Relaxed structures from a DFT study of these cases:
- the etch step (*Ge)2(*GeF)SiF + F(g) → (*Ge)2SiF2 + *GeF• (F• breaking the Si-Ge dimer bond, from the Si side) on Si0.5Ge0.5(100)-(2×1), with one F on each dimer atom
- the etch step F(g) → F (on the site's own Si), with the surface's Ge-Si (the named bond) parted (the first reaction of F• near the Si-Ge dimer bond of (*Ge)2(*GeF)SiF) on Si0.5Ge0.5(100)-(2×1), with one F on each dimer atom

They can include metastable forms and reference structures, such as a clean host or a free molecule. Learned potentials proposed many of the starting structures, and made any amorphous part.

A slab (F9Ge28H16Si28, net moment 1 μB), relaxed in r2SCAN+rVV10 with the first 32 atoms held:
81
Lattice="11.0667 0 0 0 11.0667 0 0 0 25" pbc="T T F"
H 3.598 0.842 6.015
H 9.121 0.841 6.006
H 4.704 1.916 6.021
H 10.257 1.954 6.036
H 0.807 3.582 6.037
H 6.372 3.599 6.017
H 1.93 4.685 6.029
H 7.483 4.721 6.046
H 9.133 6.326 6.044
H 3.584 6.371 6
H 4.724 7.488 6.036
H 10.237 7.505 6.044
H 0.831 9.102 6.049
H 6.342 9.119 6.042
H 1.928 10.234 6.017
H 7.467 10.225 6.018
Ge 2.767 0 6.959
Ge 8.3 0 6.959
Si 0 2.767 6.959
Ge 5.533 2.767 6.959
Ge 2.767 5.533 6.959
Si 8.3 5.533 6.959
Si 0 8.3 6.959
Si 5.533 8.3 6.959
Si 1.383 1.383 8.343
Ge 6.917 1.383 8.343
Si 4.15 4.15 8.343
Ge 9.683 4.15 8.343
Si 1.383 6.917 8.343
Si 6.917 6.917 8.343
Ge 4.15 9.683 8.343
Ge 9.683 9.683 8.343
Si 2.731 2.802 9.674
Si 0.052 5.513 9.701
Ge 5.55 5.524 9.723
Ge 2.737 8.287 9.74
Si 8.256 8.307 9.687
Si 5.545 11.052 9.72
Ge 0.005 0.027 9.761
Ge 8.32 2.757 9.784
Ge 4.118 1.388 11.008
Ge 9.664 6.902 10.985
Si 1.373 4.127 11.118
Si 6.945 4.173 11.105
Si 1.382 9.685 11.099
Si 9.708 1.395 11.179
Ge 4.165 6.923 11.176
Ge 6.906 9.669 11.162
Ge 5.537 2.781 12.414
Si 8.319 5.566 12.405
Ge 11.023 8.29 12.425
Si 2.766 11.051 12.39
Si 0.028 2.74 12.517
Ge 8.336 0.022 12.599
Ge 2.753 5.501 12.566
Si 5.52 8.301 12.601
Si 1.423 1.311 13.814
Ge 9.663 4.173 13.827
Si 6.942 6.849 13.826
Si 4.119 9.763 13.846
Ge 1.341 6.958 13.921
Si 9.766 9.674 13.902
Ge 6.833 1.395 13.963
Ge 4.195 4.116 13.969
Si 5.006 0.432 15.143
Ge 3.267 2.165 15.095
Ge 7.76 3.327 15.115
Si 6.038 5.102 15.118
Ge 2.258 8.898 15.083
Si 0.49 10.63 15.079
Si 0 5.494 15.203
Ge 8.225 8.36 15.235
F 6.952 9.602 15.448
F 0.96 4.518 16.006
F 10.189 6.291 16.27
F 5.716 5.555 16.613
F 0.113 11.041 16.573
F 5.231 0.133 16.688
F 2.822 2.475 16.75
F 2.692 8.491 16.723
F 8.262 2.988 16.75

A slab (F9Ge28H16Si28, net moment 1 μB), relaxed in r2SCAN+rVV10 with the first 32 atoms held:
81
Lattice="11.0667 0 0 0 11.0667 0 0 0 25" pbc="T T F"
H 3.598 0.842 6.015
H 9.121 0.841 6.005
H 4.704 1.916 6.021
H 10.257 1.954 6.036
H 0.807 3.582 6.037
H 6.372 3.599 6.016
H 1.93 4.685 6.029
H 7.483 4.721 6.046
H 9.133 6.326 6.044
H 3.584 6.371 6
H 4.724 7.489 6.036
H 10.237 7.505 6.044
H 0.831 9.102 6.049
H 6.342 9.119 6.042
H 1.928 10.234 6.016
H 7.467 10.225 6.018
Ge 2.767 0 6.959
Ge 8.3 0 6.959
Si 0 2.767 6.959
Ge 5.533 2.767 6.959
Ge 2.767 5.533 6.959
Si 8.3 5.533 6.959
Si 0 8.3 6.959
Si 5.533 8.3 6.959
Si 1.383 1.383 8.343
Ge 6.917 1.383 8.343
Si 4.15 4.15 8.343
Ge 9.683 4.15 8.343
Si 1.383 6.917 8.343
Si 6.917 6.917 8.343
Ge 4.15 9.683 8.343
Ge 9.683 9.683 8.343
Si 2.731 2.802 9.674
Si 0.052 5.513 9.701
Ge 5.55 5.524 9.723
Ge 2.737 8.287 9.74
Si 8.256 8.306 9.687
Si 5.545 11.052 9.72
Ge 0.006 0.027 9.761
Ge 8.321 2.757 9.784
Ge 4.119 1.388 11.008
Ge 9.664 6.903 10.985
Si 1.373 4.127 11.118
Si 6.945 4.174 11.105
Si 1.382 9.685 11.099
Si 9.708 1.395 11.179
Ge 4.165 6.924 11.175
Ge 6.907 9.669 11.162
Ge 5.538 2.781 12.414
Si 8.319 5.566 12.406
Ge 11.023 8.29 12.425
Si 2.766 11.051 12.39
Si 0.028 2.74 12.517
Ge 8.336 0.022 12.599
Ge 2.753 5.501 12.566
Si 5.52 8.301 12.601
Si 1.423 1.311 13.814
Ge 9.663 4.173 13.827
Si 6.942 6.85 13.826
Si 4.12 9.763 13.847
Ge 1.341 6.958 13.922
Si 9.766 9.674 13.902
Ge 6.834 1.395 13.963
Ge 4.196 4.116 13.969
Si 5.006 0.432 15.144
Ge 3.267 2.165 15.095
Ge 7.761 3.327 15.116
Si 6.038 5.102 15.118
Ge 2.258 8.898 15.084
Si 0.49 10.63 15.079
Si 11.064 5.496 15.203
Ge 8.223 8.363 15.235
F 6.949 9.606 15.442
F 0.954 4.522 16.013
F 10.183 6.296 16.265
F 5.716 5.554 16.614
F 0.114 11.041 16.574
F 5.23 0.135 16.689
F 2.82 2.478 16.749
F 2.693 8.491 16.723
F 8.262 2.988 16.751
